Relaxed structures from a DFT study of these cases:
- an O vacancy near the interface of amorphous Al2O3 on bixbyite In2O3(001)
- an O vacancy with added 2 F near the interface of amorphous Al2O3 on bixbyite In2O3(001)

They can include metastable forms and reference structures, such as a clean host or a free molecule. Learned potentials proposed many of the starting structures, and made any amorphous part.

A periodic cell (Al44F2In48O137), relaxed in HSE06:
231
Lattice="10.1571 0 0 0 10.1571 0 0 0 26.5713" pbc="T T T"
O 9.607 3.242 0.003
O 6.444 4.005 0.175
O 1.97 4.482 0.288
O 3.888 9.505 0.37
In 2.701 7.797 0.962
In 7.886 2.706 1.125
In 0.103 4.959 1.106
In 0.229 9.854 1.079
In 7.629 7.774 1.158
In 5.312 0.59 1.253
In 2.727 2.781 1.266
In 5.381 5.45 1.295
O 9.333 1.257 2.105
O 1.219 6.44 2.147
O 6.331 9.108 2.139
O 4.209 4.056 2.248
O 4.027 6.809 2.343
O 1.733 9.186 2.419
O 8.754 4.143 2.489
O 6.821 6.361 2.54
O 9.096 8.68 2.482
O 3.687 1.349 2.563
O 6.517 1.745 2.637
O 1.388 3.643 2.699
In 7.845 0.14 3.331
In 2.674 5.256 3.326
In 9.995 2.682 3.693
In 0.505 7.772 3.653
In 5.545 7.781 3.679
In 4.938 2.693 3.773
In 2.688 0.164 4.002
In 7.816 5.238 4.072
O 1.372 1.708 4.836
O 6.466 3.695 4.83
O 9.133 6.819 4.802
O 4.03 8.74 4.765
O 8.767 1.285 4.871
O 3.683 4.149 4.914
O 1.754 6.373 4.882
O 6.814 9.204 4.857
O 6.345 6.453 5.24
O 1.28 9.119 5.21
O 4.124 1.347 5.282
O 9.227 4.046 5.262
In 0.181 0.505 6.223
In 2.71 2.716 6.228
In 7.8 2.71 6.234
In 5.245 4.912 6.242
In 0.184 5.598 6.223
In 2.698 7.789 6.22
In 7.784 7.794 6.21
In 5.255 9.981 6.212
O 6.365 1.377 7.186
O 1.297 4.062 7.193
O 4.124 6.452 7.196
O 9.211 9.131 7.169
O 8.761 6.377 7.545
O 3.674 9.214 7.548
O 1.746 1.291 7.579
O 9.143 1.735 7.63
O 6.82 4.138 7.554
O 1.365 6.826 7.646
O 6.439 8.77 7.616
O 4.052 3.677 7.67
In 7.779 0.184 8.396
In 2.714 5.256 8.429
In 0.524 2.714 8.748
In 4.899 7.807 8.746
In 5.593 2.718 8.777
In 9.983 7.8 8.755
In 2.717 0.181 9.105
In 7.789 5.268 9.082
O 9.132 3.675 9.837
O 6.447 6.85 9.831
O 6.814 1.294 9.946
O 4.044 1.741 9.929
O 1.742 4.129 9.95
O 1.372 8.776 9.88
O 8.754 9.233 9.911
O 3.679 6.399 9.955
O 1.282 1.374 10.335
O 6.384 4.09 10.288
O 9.213 6.451 10.31
O 4.141 9.165 10.323
In 5.224 0.554 11.342
In 2.695 2.7 11.336
In 7.787 2.744 11.27
In 0.163 4.881 11.257
In 5.267 5.625 11.285
In 2.738 7.827 11.29
In 7.764 7.822 11.259
In 0.163 10.018 11.278
O 4.147 4.06 12.157
O 1.298 6.434 12.24
O 6.337 9.168 12.297
O 9.216 1.421 12.354
O 6.437 1.839 12.646
O 8.753 4.156 12.583
O 6.798 6.426 12.576
O 9.153 8.807 12.585
O 1.313 3.644 12.694
O 4.057 6.887 12.731
O 1.731 9.201 12.656
O 3.626 1.295 12.807
In 7.787 0.179 13.384
In 2.712 5.251 13.353
In 0.533 7.749 13.751
In 4.882 2.692 13.878
In 9.972 2.745 13.938
In 5.552 7.851 13.929
In 8.001 5.442 14.04
In 2.561 0.1 14.276
O 9.031 7.113 14.714
O 3.524 3.995 14.762
F 6.302 4.091 14.889
O 4.215 9.15 14.947
O 1.065 1.417 15.059
O 1.872 6.274 15.145
O 7.059 9.216 15.058
O 8.736 0.989 15.229
O 5.782 1.386 15.283
O 9.219 4.19 15.265
O 6.654 6.538 15.301
O 1.15 8.9 15.483
F 4.395 6.154 15.862
Al 7.932 7.899 15.901
Al 0.001 0.113 16.082
Al 4.709 0.225 16.112
Al 7.207 0.74 16.146
Al 3.002 4.935 16.206
O 3.277 1.152 16.333
Al 5.832 5.158 16.259
O 1.485 3.872 16.419
Al 1.472 7.293 16.619
Al 1.851 2.104 16.723
Al 10.104 4.771 16.66
O 9.073 9.047 16.885
O 4.566 4.117 17.146
O 10.043 6.503 17.144
O 5.95 10.049 17.344
O 7.28 4.921 17.351
O 0.627 1.014 17.528
O 7.143 7.629 17.494
O 7.396 1.885 17.585
O 2.563 6.076 17.571
O 1.328 8.379 18.117
Al 7.829 3.454 18.237
O 9.585 3.882 18.194
Al 9.703 8.127 18.358
O 2.356 2.781 18.459
Al 7.542 6.261 18.488
Al 4.092 3.195 18.562
Al 5.889 8.291 18.604
O 4.193 8.463 18.584
Al 6.507 0.855 18.809
Al 0.876 3.509 19.23
Al 0.714 0.615 19.268
O 4.934 1.769 19.346
Al 2.764 5.789 19.252
Al 2.658 8.662 19.258
O 6.117 6.603 19.442
O 8.857 6.91 19.515
O 9.625 9.509 19.61
O 6.848 3.878 19.661
O 3.999 4.544 19.744
O 6.724 9.437 19.657
O 2.384 0.182 19.822
O 1.403 4.962 20.035
O 7.694 1.42 20.149
O 0.231 2.123 20.127
O 2.435 7.207 20.306
Al 5.941 5.378 20.703
Al 8.18 9.82 20.71
Al 3.916 0.975 20.779
Al 6.511 2.579 20.953
Al 8.577 6.784 21.309
Al 9.23 2.219 21.534
O 3.141 2.467 21.569
Al 3.814 4.245 21.564
O 4.493 6.116 21.572
O 5.53 1.228 21.739
Al 1.642 6.177 21.652
O 5.521 3.893 21.798
O 7.371 5.627 21.753
O 7.851 8.356 21.833
O 3.777 9.467 21.803
O 9.182 0.501 22.043
O 7.774 2.936 22.144
O 10.064 6.167 22.065
Al 4.017 7.669 22.23
O 0.12 3.359 22.467
O 2.38 4.683 22.495
Al 1.794 2.837 22.76
O 2.393 7.36 22.863
O 1.514 0.964 22.963
Al 6.998 4.228 23.125
Al 2.968 10.147 23.215
Al 0.027 0.086 23.423
Al 10.01 4.927 23.411
Al 6.932 8.324 23.396
Al 5.739 1.205 23.481
O 5.218 7.782 23.584
O 0.135 8.585 23.985
O 6.918 10.053 24.003
O 4.129 0.927 24.145
O 6.183 2.738 24.189
O 8.483 4.692 24.197
O 6.172 5.396 24.195
O 1.635 3.213 24.547
O 7.967 7.417 24.469
O 0.904 5.876 24.571
Al 1.778 7.712 24.555
O 2.524 9.354 24.675
O 9.517 1.076 24.798
Al 4.862 6.372 24.893
O 4.101 4.588 25.208
Al 2.332 4.893 25.206
Al 7.532 5.836 25.266
Al 7.951 0.38 25.389
Al 9.473 7.809 25.422
O 3.156 6.813 25.49
Al 0.493 2.29 25.57
Al 5.267 3.292 25.579
Al 3.25 0.49 25.757
O 6.046 6.723 26.312
O 8.638 9.179 26.333
O 4.232 2.03 26.447
O 0.902 8.097 26.351
O 1.616 1.207 26.524
O 6.974 1.181 26.546
O 8.82 6.367 26.561
